Relaxed surfaces of AlW6N9 (P63/mcm)

Miller indices refer to the conventional cell with roughly a = 5.0 Å, c = 15.2 Å. A slab's termination, or an adsorbate's site, needn't be the most stable one. Unless it was free, the lattice is the bulk crystal's, which may come from another functional.

A (0001) slab (4 Al, 36 N and 24 W atoms), relaxed in r2SCAN:
64
Lattice="4.9542 0 0 0 8.5809 0 0 0 30.5665" pbc="T T F"
Al 0.01 0 7.669
N 4.156 1.383 8.626
N 4.156 7.198 8.626
N 1.586 0 8.655
N 1.661 2.852 8.72
N 4.15 4.29 8.709
N 1.661 5.729 8.72
W 3.307 2.871 9.83
W 3.307 5.71 9.83
W 3.264 0 9.91
W 0.838 1.458 9.928
W 0.843 4.29 9.875
W 0.838 7.123 9.928
N 1.621 0 11.34
N 4.123 1.428 11.319
N 1.67 2.89 11.343
N 4.113 4.29 11.339
N 1.67 5.691 11.343
N 4.123 7.153 11.319
W 3.312 2.846 12.746
W 3.312 5.735 12.746
W 3.28 0 12.754
W 0.832 1.45 12.761
W 0.805 4.29 12.756
W 0.832 7.131 12.761
N 1.572 0 13.989
N 4.164 1.36 13.982
N 1.693 2.925 13.985
N 4.051 4.29 13.981
N 1.693 5.656 13.985
N 4.164 7.221 13.982
Al 4.949 0 15.287
Al 2.483 4.29 15.279
N 3.38 0 16.586
N 0.784 1.365 16.581
N 3.267 2.931 16.584
N 0.906 4.29 16.578
N 3.267 5.65 16.584
N 0.784 7.216 16.581
W 1.672 0 17.81
W 4.119 1.445 17.821
W 1.646 2.84 17.805
W 4.152 4.29 17.813
W 1.646 5.741 17.805
W 4.119 7.136 17.821
N 3.318 0 19.228
N 0.807 1.4 19.223
N 3.309 2.863 19.248
N 0.856 4.29 19.227
N 3.309 5.718 19.248
N 0.807 7.181 19.223
W 1.639 2.833 20.638
W 1.639 5.748 20.638
W 1.634 0 20.691
W 4.125 1.42 20.736
W 4.168 4.29 20.656
W 4.125 7.161 20.736
N 0.816 1.438 21.847
N 0.816 7.142 21.847
N 3.282 0 21.858
N 3.275 2.908 21.94
N 0.892 4.29 21.912
N 3.275 5.673 21.94
Al 2.467 4.29 22.898

A (0001) slab with AlN7W6 beyond the crystal's formula (6 Al, 52 N and 36 W atoms), relaxed in r2SCAN:
94
Lattice="4.9542 0 0 0 8.5809 0 0 0 38.4798" pbc="T T F"
Al 0.005 0 7.651
N 0.805 1.402 8.639
N 0.805 7.179 8.639
N 3.376 0 8.655
N 3.287 2.89 8.733
N 3.287 5.691 8.733
W 1.696 0 9.907
W 4.122 1.467 9.925
W 1.649 2.849 9.864
W 4.079 4.29 9.887
W 1.649 5.732 9.864
W 4.122 7.114 9.925
N 3.336 0 11.338
N 0.822 1.42 11.327
N 0.835 4.29 11.293
N 0.822 7.161 11.327
N 3.28 2.891 11.355
N 3.28 5.69 11.355
W 1.634 2.85 12.747
W 1.634 5.731 12.747
W 1.674 0 12.755
W 4.118 1.449 12.766
W 4.147 4.29 12.762
W 4.118 7.132 12.766
N 3.379 0 13.993
N 0.791 1.364 13.984
N 3.255 2.926 13.986
N 0.896 4.29 13.983
N 3.255 5.655 13.986
N 0.791 7.217 13.984
Al 0.003 0 15.281
Al 2.47 4.29 15.278
N 1.572 0 16.584
N 4.168 1.361 16.584
N 1.689 2.929 16.584
N 4.047 4.29 16.584
N 1.689 5.652 16.584
N 4.168 7.219 16.584
W 3.282 0 17.813
W 0.835 1.448 17.813
W 3.312 2.842 17.813
W 0.803 4.29 17.813
W 3.312 5.739 17.813
W 0.835 7.133 17.813
N 1.623 0 19.24
N 4.142 1.406 19.24
N 1.665 2.885 19.24
N 4.099 4.29 19.24
N 1.665 5.696 19.24
N 4.142 7.175 19.24
W 3.282 0 20.667
W 0.835 1.448 20.666
W 3.312 2.842 20.667
W 0.803 4.29 20.667
W 3.312 5.739 20.667
W 0.835 7.133 20.666
N 1.572 0 21.896
N 4.168 1.361 21.896
N 1.689 2.929 21.896
N 4.047 4.29 21.896
N 1.689 5.652 21.896
N 4.168 7.219 21.896
Al 0.003 0 23.199
Al 2.47 4.29 23.201
N 3.379 0 24.487
N 0.791 1.364 24.496
N 3.255 2.926 24.494
N 0.896 4.29 24.497
N 3.255 5.655 24.494
N 0.791 7.217 24.496
W 1.674 0 25.725
W 4.118 1.449 25.714
W 1.634 2.85 25.732
W 4.147 4.29 25.718
W 1.634 5.731 25.732
W 4.118 7.132 25.714
N 3.336 0 27.141
N 3.28 2.891 27.125
N 3.28 5.69 27.125
N 0.822 1.42 27.153
N 0.835 4.29 27.187
N 0.822 7.161 27.153
W 1.696 0 28.572
W 4.122 1.467 28.554
W 1.649 2.849 28.616
W 4.079 4.29 28.593
W 1.649 5.732 28.616
W 4.122 7.114 28.554
N 3.287 2.89 29.747
N 3.287 5.691 29.747
N 3.376 0 29.824
N 0.805 1.402 29.84
N 0.805 7.179 29.84
Al 0.005 0 30.828

A (0001) slab with Al beyond the crystal's formula (3 Al, 18 N and 12 W atoms), relaxed in r2SCAN:
33
Lattice="4.9542 0 0 -2.4771 4.2905 0 0 0 30.5665" pbc="T T F"
Al 0 0 7.556
N 1.593 0 8.643
N -0.797 1.38 8.643
N 1.681 2.911 8.643
W 3.276 0 9.899
W 0.839 1.453 9.899
W -1.638 2.837 9.899
N 1.622 0 11.326
N -0.811 1.404 11.326
N 1.666 2.886 11.326
W 3.284 0 12.761
W 0.835 1.447 12.761
W -1.642 2.844 12.761
N 1.577 0 13.987
N -0.789 1.366 13.987
N 1.689 2.925 13.987
Al 0 0 15.283
N 3.377 0 16.579
N 0.789 1.366 16.579
N -1.689 2.925 16.579
W 1.67 0 17.806
W -0.835 1.447 17.806
W 1.642 2.844 17.806
N 3.332 0 19.241
N 0.811 1.404 19.241
N -1.666 2.886 19.241
W 1.678 0 20.667
W -0.839 1.453 20.667
W 1.638 2.837 20.667
N 3.361 0 21.923
N 0.797 1.38 21.923
N -1.681 2.911 21.923
Al 0 0 23.01
